Relaxed surfaces of Mg3MoO6 (R-3)

Miller indices refer to the conventional cell with roughly a = 8.6 Å, c = 10.2 Å. A slab's termination, or an adsorbate's site, needn't be the most stable one. Unless it was free, the lattice is the bulk crystal's, which may come from another functional.

A (11-20) slab (18 Mg, 6 Mo and 36 O atoms), relaxed in r2SCAN+rVV10 with the first 22 atoms held:
60
Lattice="5.9816 0 0 -0.332 8.3345 0 0 0 27.3574" pbc="T T F"
O 0.348 5.211 11.492
O 3.432 0.956 11.578
Mg 1.428 1.537 12.136
Mg 4.387 2.631 12.114
O 2.384 3.212 12.672
O 5.135 7.291 12.758
Mg 3.09 7.565 12.925
O 2.334 5.755 13.322
O 5.611 1.643 13.375
Mg 0.166 5.492 13.479
O 4.623 4.203 13.619
O 1.796 0.175 13.652
Mo 0 0 14.269
Mo 2.825 4.167 14.269
O 1.026 4.132 14.919
O 3.854 8.16 14.886
Mg 5.483 2.843 15.058
O 3.316 2.58 15.216
O 0.038 6.691 15.163
Mg 2.56 0.77 15.613
O 0.514 1.044 15.78
O 3.266 5.123 15.866
O 3.09 4.997 7.45
Mg 1.399 5.613 8.096
Mg 3.961 6.528 8.196
O 5.373 3.015 8.521
O 2.11 7.366 8.472
Mg 3.309 3.451 8.61
O 2.464 1.663 9.013
O 5.584 5.779 8.96
O 4.782 0.029 9.166
Mg 0.309 1.312 9.282
O 1.659 4.236 9.545
Mo 2.975 0.115 9.9
Mo -0.152 4.08 9.989
O 4.054 4.062 10.606
O 0.856 8.325 10.624
Mg 5.349 6.965 10.781
O 0.15 2.473 10.937
O 3.221 6.784 10.851
Mg 2.405 4.999 11.352
Mg 4.301 6.69 16.321
Mg 1.112 5.567 16.479
O 2.283 7.291 16.93
O 5.292 3.184 17.135
Mg 3.262 3.44 17.262
O 2.531 1.568 17.66
O 5.448 5.887 17.668
Mg 0.334 1.492 17.805
O 1.647 4.404 17.959
O 4.772 0.256 18.131
Mo 2.596 8.227 18.427
Mo 5.738 4.135 18.836
Mg 5.339 7.049 19.25
O 0.979 8.226 19.224
O 3.983 4.155 19.303
O 0.35 2.626 19.497
Mg 2.363 5.232 19.59
O 3.297 6.975 19.657
O 0.404 5.4 20.052

A (12-32) slab (30 Mg, 10 Mo and 60 O atoms), relaxed in r2SCAN+rVV10:
100
Lattice="8.3411 0 0 -0.2381 10.4531 0 0 0 28.048" pbc="T T F"
O 3.803 2.216 7.249
Mg 3.428 0.363 7.875
O 2.652 8.857 7.913
O 7.677 1.942 8.333
O 4.83 4.549 8.463
Mg 6.589 3.464 8.616
O 4.788 9.902 8.637
Mo 3.734 3.146 8.766
O 2.03 3.86 8.777
Mg 6.497 0.635 9.088
O 5.347 7.377 9.187
Mo 3.821 8.359 9.17
O 2.607 1.315 9.342
Mg 0.884 2.276 9.347
O 5.245 2.186 9.479
Mg 1.323 5.462 9.643
O 2.851 6.742 9.604
O 7.752 4.596 9.67
O 7.573 9.593 9.798
Mg 6.986 7.639 10.316
Mg 4.443 5.667 10.389
O 3.785 3.782 10.814
O 0.319 6.706 10.836
O 3.432 9.037 10.847
Mg 2.388 0.302 10.971
O 0.552 1.37 11.154
O 6.266 0.699 11.376
O 6.144 6.055 11.384
Mg 5.087 2.382 11.478
Mo 7.637 10.229 11.516
Mo 7.69 4.937 11.553
Mg 1.922 7.599 11.593
O 1.071 4.329 11.714
O 0.987 9.37 11.886
O 6.835 3.381 12.008
O 6.584 8.689 12.03
O 3.721 0.914 12.212
O 3.413 6.215 12.19
Mg 4.808 9.787 12.352
Mg 2.866 4.152 12.57
Mg 0.158 2.284 12.953
Mg 6.326 7.165 13.289
O 7.998 0.293 13.43
O 7.687 5.546 13.364
O 4.539 3.064 13.465
O 4.427 8.327 13.635
O 1.996 2.509 13.666
O 1.777 7.606 13.731
Mo 3.575 1.508 14.024
Mo 3.456 6.734 14.024
Mg 0.781 9.351 13.973
Mg 6.132 4.118 14.075
O 5.136 5.863 14.317
O 5.155 0.507 14.382
O 2.486 5.142 14.413
O 7.494 2.723 14.618
O 2.374 10.405 14.583
O 7.566 7.923 14.684
Mg 0.587 6.304 14.759
Mg 6.992 0.732 15.095
Mg 4.046 9.317 15.478
Mg 2.105 3.682 15.696
O 3.43 2.102 15.836
O 3.5 7.254 15.858
O 0.328 4.78 16.018
O 0.077 10.088 16.04
O 5.926 4.099 16.162
O 5.842 9.14 16.334
Mo 7.616 3.24 16.532
Mg 4.991 5.87 16.455
Mo 7.564 8.532 16.495
Mg 2.064 0.634 16.57
O 0.885 2.317 16.672
O 0.768 7.414 16.664
O 6.599 1.646 16.894
Mg 4.763 2.714 17.077
O 3.481 4.432 17.201
O 6.594 6.763 17.212
O 3.128 9.687 17.234
Mg -0.073 5.83 17.732
Mg 2.47 7.802 17.659
O 7.681 3.876 18.25
O 4.062 6.727 18.444
Mg 5.59 8.007 18.405
O 7.502 8.873 18.378
O 1.905 0.83 18.569
Mg 6.266 0.74 18.701
O 4.544 1.701 18.706
Mo 3.092 5.11 18.878
O 1.565 6.092 18.861
Mg 0.654 2.38 18.96
O 4.883 9.609 19.271
Mo 3.179 10.323 19.282
O 2.125 3.567 19.411
Mg 0.324 10.005 19.432
O 2.082 8.92 19.585
O 7.814 1.074 19.715
O 4.26 4.612 20.135
Mg 3.723 2.653 20.173
O 3.348 0.8 20.799

A (01-12) slab (18 Mg, 6 Mo and 36 O atoms), relaxed in r2SCAN+rVV10:
60
Lattice="5.9816 0 0 0 8.5758 0 0 0 26.2006" pbc="T T F"
O 5.632 3.1 7.348
O 2.949 7.467 7.423
Mg 3.96 2.156 7.726
O 2.105 1.509 7.849
O 4.943 5.719 7.801
Mg 4.897 7.611 7.958
Mg 3.028 5.619 8.453
Mo 5.566 4.24 8.721
O 3.605 3.712 8.808
Mo 2.288 8.541 8.798
O 4.324 0.639 8.851
O 0.601 7.832 8.867
O 1.288 4.911 8.961
Mg 2.039 2.932 9.772
O 2.92 7.018 9.914
O 0.031 2.81 9.993
Mg 5.701 0.855 10.283
O 2.005 0.923 10.432
O 5.126 5.19 10.478
Mg 0.868 6.364 10.511
O 5.679 7.709 11.44
O 2.798 3.305 11.532
Mg 3.901 6.426 11.54
Mg 5.017 3.552 11.708
O 4.789 1.521 12.069
O 1.883 5.861 12.124
Mg 2.747 1.327 12.298
O 3.526 7.949 12.941
Mo 5.318 0 13.1
O 0.526 3.638 13.09
Mo 2.327 4.288 13.1
O 4.128 4.938 13.111
O 1.127 0.626 13.259
Mg 1.907 7.249 13.903
O 2.771 2.715 14.077
O 5.846 7.054 14.131
Mg 5.619 5.024 14.493
Mg 0.753 2.15 14.661
O 1.856 5.271 14.669
O 4.957 0.867 14.76
Mg 3.786 2.212 15.69
O 5.509 3.386 15.722
O 2.649 7.653 15.768
Mg 4.935 7.72 15.917
O 4.623 5.766 16.207
O 1.734 1.558 16.287
Mg 2.614 5.644 16.429
O 3.365 3.665 17.24
O 4.053 0.744 17.333
O 0.33 7.937 17.35
Mo 2.366 0.034 17.402
O 1.049 4.864 17.393
Mo 5.07 4.336 17.479
Mg 1.626 2.957 17.748
Mg 5.738 0.965 18.242
O 5.692 2.856 18.399
O 2.549 7.067 18.352
Mg 0.694 6.42 18.475
O 1.705 1.109 18.778
O 5.003 5.476 18.853

A (21-34) slab (36 Mg, 12 Mo and 72 O atoms), relaxed in r2SCAN+rVV10 with the first 40 atoms held:
120
Lattice="5.9816 0 0 0.332 19.0694 0 0 0 24.8311" pbc="T T F"
Mg 4.221 10.537 11.038
Mg 6.148 13.736 11.141
O 4.02 16.984 11.052
O 4.969 0.208 11.2
O 0.86 7.358 11.163
O 2.218 9.782 11.317
O 2.334 13.763 11.446
Mg 3.256 19.007 11.374
O 2.984 2.092 11.511
O 5.279 4.157 11.473
Mo 2.659 7.927 11.479
O 6.02 11.698 11.484
Mo 5.816 17.462 11.479
O 3.1 6.073 11.64
Mg 2.394 15.917 11.583
Mg 5.152 2.118 11.816
O 4.457 8.497 11.795
O 0.348 15.647 11.757
Mg 1.096 5.318 11.919
O 1.63 17.941 11.905
Mg 4.055 4.859 12.912
O 3.854 11.306 12.926
O 0.694 1.68 13.037
Mg 5.982 8.058 13.015
O 5.135 13.599 13.074
O 2.052 4.104 13.191
Mg 3.09 13.329 13.248
O 2.168 8.085 13.32
O 5.445 17.548 13.347
Mo 2.493 2.249 13.353
O 5.854 6.02 13.358
Mo 5.65 11.784 13.353
O 3.15 15.483 13.385
O 2.934 0.395 13.514
Mg 2.228 10.239 13.458
O 0.182 9.969 13.631
O 4.291 2.819 13.669
Mg 5.317 15.51 13.69
O 1.464 12.263 13.779
Mg 1.262 18.709 13.793
O 2.829 1.499 6.62
O 0.337 8.076 7.31
O 4.017 9.367 7.27
Mg 4.341 2.574 7.44
O 5.373 11.505 7.38
O 1.431 18.512 7.539
Mg 0.442 6.011 7.556
O 2.313 6.252 7.602
O 3.882 17.577 7.596
O 5.877 3.953 7.685
Mo 2.815 0.102 7.773
Mg 2.454 8.191 7.78
Mo 5.739 9.762 7.825
Mg 3.292 11.283 7.786
O 3.32 13.276 7.785
O 5.773 15.327 7.755
O 1.606 10.221 8.002
Mg 5.495 13.489 8.071
Mg 1.198 16.543 8.066
O 4.496 0.873 8.355
Mg 4.513 16.193 8.969
O 3.79 3.609 9.122
Mg 0.106 0.267 9.232
O 5.186 5.944 9.222
Mg 3.085 5.646 9.252
O 1.042 13.013 9.318
O 2.494 15.51 9.255
O 2.169 0.57 9.523
Mo 2.834 13.682 9.525
Mo 5.651 4.053 9.565
O 3.166 7.822 9.648
O 5.52 9.65 9.617
O 6.218 17.35 9.637
Mg 2.243 2.607 9.842
O 3.279 11.662 9.756
O 0.203 2.305 9.875
O 1.437 4.608 9.956
O 4.591 14.086 9.971
Mg 5.22 7.688 10.113
Mg 1.366 11.095 10.086
Mg 5.914 2.489 14.718
Mg 4.118 18.151 14.745
O 3.715 5.569 14.875
O 0.893 15.161 14.86
Mg 2.909 7.569 14.989
O 4.949 7.872 14.956
O 2.204 17.584 15.075
O 5.613 0.527 15.214
O 1.985 2.355 15.183
O 5.247 11.896 15.194
Mo 5.482 6.123 15.266
O 2.983 9.607 15.308
Mo 2.65 15.564 15.306
O 4.442 16.233 15.513
O 5.947 4.232 15.609
Mg 2.067 4.531 15.58
Mg 5.046 9.91 15.599
O 2.989 13.736 15.576
O 1.361 6.567 15.71
Mg 0.97 13.053 15.862
O 0.655 9.304 16.476
Mg 4.286 12.703 16.765
Mg 5.971 15.757 16.761
O 3.878 19.025 16.829
Mo 5.395 0.415 17.006
O 2.164 15.97 17.046
Mg 2.192 17.963 17.046
Mg 2.698 1.986 17.052
O 5.256 6.223 17.146
Mo 2.337 10.075 17.058
O 5.692 13.919 17.076
O 2.838 3.924 17.229
O 1.602 11.669 17.235
Mg 4.71 4.165 17.275
O 4.053 10.734 17.292
Mg 0.811 7.603 17.391
O 4.815 2.101 17.521
O 6.092 17.742 17.451
O 1.135 0.809 17.561
O 2.323 8.678 18.211

A (11-20) slab (30 Mg, 10 Mo and 60 O atoms), relaxed in r2SCAN+rVV10 with the first 39 atoms held:
100
Lattice="5.9816 0 0 -0.332 8.3345 0 0 0 35.9333" pbc="T T F"
Mo 0 0 14.269
Mo 2.825 4.167 14.269
O 1.026 4.132 14.919
O 3.854 8.16 14.886
Mg 5.483 2.843 15.058
O 3.316 2.58 15.216
O 0.038 6.691 15.163
Mg 2.56 0.77 15.613
O 0.514 1.044 15.78
O 3.266 5.123 15.866
Mg 1.262 5.704 16.424
Mg 4.221 6.798 16.402
O 5.301 3.124 17.046
O 2.218 7.379 16.96
Mg 3.256 3.398 17.213
O 2.5 1.588 17.61
O 5.445 5.81 17.663
Mg 0.332 1.325 17.767
O 4.789 0.035 17.907
O 1.63 4.342 17.94
Mo 2.991 0 18.557
Mo -0.166 4.167 18.557
O 4.02 3.992 19.174
O 0.86 8.299 19.207
Mg 5.317 7.01 19.346
O 0.204 2.524 19.451
O 3.15 6.747 19.504
Mg 2.394 4.937 19.9
O 0.348 5.211 20.067
O 3.432 0.956 20.154
Mg 1.428 1.537 20.712
Mg 4.387 2.631 20.69
O 2.384 3.212 21.248
O 5.135 7.291 21.334
Mg 3.09 7.565 21.501
O 2.334 5.755 21.898
O 5.611 1.643 21.951
Mg 0.166 5.492 22.055
O 4.623 4.203 22.194
O 3.062 4.966 7.431
Mg 1.37 5.575 8.079
Mg 3.941 6.494 8.173
O 2.085 7.332 8.437
O 5.34 3.002 8.524
Mg 3.284 3.432 8.597
O 2.413 1.645 8.936
O 5.561 5.754 8.945
O 4.753 0.018 9.106
Mg 0.275 1.305 9.27
O 1.637 4.217 9.544
Mo 2.947 0.114 9.828
Mo 5.804 4.059 9.996
O 4.033 4.046 10.614
O 0.839 8.319 10.588
O 3.214 6.782 10.822
Mg 5.334 6.959 10.757
O 0.142 2.467 10.949
Mg 2.387 5.007 11.328
O 3.428 0.965 11.477
O 0.317 5.231 11.47
Mg 4.354 2.626 12.147
Mg 1.429 1.521 12.152
O 2.386 3.194 12.679
O 5.15 7.313 12.746
Mg 3.096 7.569 12.833
O 2.345 5.755 13.296
O 5.59 1.643 13.392
Mg 0.161 5.499 13.461
O 1.804 0.177 13.636
O 4.62 4.206 13.623
O 1.809 0.203 22.242
Mo 0.001 0.024 22.844
Mo 2.82 4.172 22.845
O 1.02 4.094 23.484
O 3.868 8.151 23.488
Mg 5.452 2.864 23.739
O 0.076 6.691 23.702
O 3.344 2.588 23.82
Mg 2.565 0.824 24.122
O 0.51 1.026 24.4
O 3.253 5.107 24.41
Mg 4.307 6.673 24.866
Mg 1.117 5.585 25.052
O 2.316 7.284 25.507
O 5.292 3.192 25.748
Mg 3.255 3.435 25.861
O 2.526 1.579 26.233
O 5.444 5.905 26.234
Mg 0.364 1.496 26.426
O 1.65 4.425 26.535
O 4.77 0.306 26.753
Mo 2.609 8.238 26.994
Mo 5.74 4.158 27.43
Mg 5.338 7.074 27.821
O 0.981 8.244 27.784
O 3.985 4.171 27.894
O 0.371 2.664 28.104
Mg 2.366 5.254 28.168
O 3.297 6.988 28.234
O 0.405 5.435 28.627

A (12-32) slab (48 Mg, 16 Mo and 96 O atoms), relaxed in r2SCAN+rVV10 with the first 56 atoms held:
160
Lattice="8.3411 0 0 -0.2381 10.4531 0 0 0 35.4032" pbc="T T F"
O 5.181 0.486 14.215
O 5.113 5.827 14.285
O 2.434 5.178 14.432
O 2.4 10.377 14.545
O 7.524 2.693 14.645
O 7.544 7.948 14.629
Mg 0.596 6.307 14.791
Mg 6.96 0.634 15.12
Mg 4.124 9.317 15.379
Mg 2.146 3.644 15.709
O 3.539 2.003 15.871
O 3.56 7.258 15.854
O 0.104 10.027 15.955
O 0.308 4.774 16.068
O 5.97 4.124 16.214
O 5.902 9.465 16.285
Mg 1.978 0.598 16.487
Mo 7.627 3.217 16.476
Mg 4.935 5.836 16.465
Mo 7.508 8.443 16.476
O 0.942 2.309 16.737
O 0.773 7.422 16.666
O 6.605 1.66 16.884
O 6.57 6.859 16.996
O 3.374 4.43 17.08
O 3.115 9.628 17.097
Mg 4.767 2.789 17.243
Mg 2.551 7.569 17.572
Mg -0.047 5.799 17.831
Mg 6.317 0.126 18.161
O 7.73 3.74 18.306
O 7.472 8.938 18.323
O 4.275 6.509 18.407
O 4.479 1.256 18.519
O 1.8 0.606 18.666
O 1.732 5.947 18.737
Mg 0.764 2.318 18.917
Mo 3.337 4.925 18.927
Mg 5.91 7.533 18.938
Mo 3.218 10.152 18.927
O 4.943 3.904 19.118
O 4.875 9.244 19.189
O 2.196 8.595 19.336
O 2.4 3.342 19.448
O 7.544 0.913 19.532
O 7.286 6.11 19.549
Mg 0.358 9.724 19.694
Mg 6.722 4.052 20.024
Mg 4.124 2.281 20.283
Mg 1.908 7.062 20.612
O 3.56 0.223 20.758
O 3.301 5.42 20.775
O 0.104 2.991 20.859
O 0.07 8.191 20.971
O 5.732 7.542 21.118
O 5.902 2.429 21.189
O 3.794 2.218 7.238
Mg 3.429 0.359 7.865
O 2.65 8.853 7.911
O 7.661 1.943 8.323
O 4.82 4.549 8.461
Mg 6.577 3.465 8.616
O 4.786 9.896 8.632
Mo 3.723 3.142 8.758
O 2.018 3.855 8.778
Mg 6.492 0.633 9.096
O 5.341 7.372 9.202
Mo 3.814 8.36 9.172
O 2.601 1.311 9.326
Mg 0.874 2.262 9.334
O 5.231 2.19 9.473
O 2.843 6.745 9.61
O 7.741 4.574 9.701
Mg 1.332 5.443 9.677
O 7.581 9.591 9.79
Mg 6.991 7.639 10.314
Mg 4.444 5.666 10.381
O 3.778 3.791 10.816
O 3.419 9.048 10.845
O 0.315 6.691 10.858
Mg 2.368 0.308 10.964
O 0.549 1.373 11.143
O 6.252 0.697 11.337
O 6.144 6.049 11.398
Mg 5.073 2.38 11.477
Mo 7.624 10.226 11.516
Mo 7.686 4.928 11.575
Mg 1.911 7.615 11.598
O 1.065 4.31 11.739
O 0.973 9.37 11.89
O 6.572 8.693 12.014
O 6.829 3.372 12.053
O 3.681 0.964 12.195
O 3.396 6.208 12.183
Mg 4.787 9.812 12.336
Mg 2.865 4.138 12.581
Mg 0.185 2.273 12.941
Mg 6.307 7.157 13.267
O 7.981 0.314 13.406
O 7.686 5.531 13.394
O 4.525 3.085 13.485
O 4.435 8.307 13.603
O 1.992 2.525 13.744
O 1.782 7.619 13.749
Mo 3.593 1.503 14.042
Mo 3.444 6.72 14.006
Mg 0.751 9.358 13.999
Mg 6.131 4.118 14.066
Mg 4.715 9.251 21.337
Mo 7.49 1.412 21.361
Mg 1.753 4.01 21.404
Mo 7.401 6.649 21.398
O 0.75 0.391 21.659
O 0.723 5.749 21.654
O 6.41 5.062 21.8
O 6.32 10.284 21.918
O 3.103 2.601 21.997
O 3.159 7.838 22.01
Mg 4.538 6.212 22.136
Mg 2.557 0.643 22.463
Mg 7.98 9.231 22.822
Mg 6.059 3.557 23.067
O 7.403 1.952 23.208
O 7.449 7.161 23.22
O 4.274 4.676 23.389
O 4.017 9.996 23.35
O 1.531 3.999 23.513
O 1.439 9.059 23.664
Mg 0.593 5.754 23.806
Mo 3.159 8.441 23.828
Mg 6.01 0.535 23.926
Mo 3.221 3.143 23.887
O 4.701 7.32 24.005
O 4.831 2.218 24.066
O 2.193 1.543 24.26
Mg 0.374 2.608 24.439
O 2.189 6.678 24.545
O 7.427 4.32 24.558
O 7.067 9.578 24.587
Mg 6.401 7.702 25.022
Mg 3.855 5.73 25.089
O 3.264 3.777 25.613
Mg 1.172 7.925 25.727
O 3.104 8.794 25.702
O 8.002 6.624 25.793
O 5.852 0.726 25.93
Mg 1.869 0.654 26.07
O 0.141 1.604 26.077
Mo 7.031 5.009 26.231
O 5.504 5.996 26.201
Mg 4.591 2.283 26.307
O 0.487 9.514 26.625
Mo 7.122 10.226 26.645
O 6.059 3.472 26.771
Mg 4.268 9.904 26.788
O 6.025 8.819 26.943
O 3.422 0.972 27.08
Mg 7.654 2.556 27.538
O 8.195 4.516 27.492
O 7.289 0.697 28.165
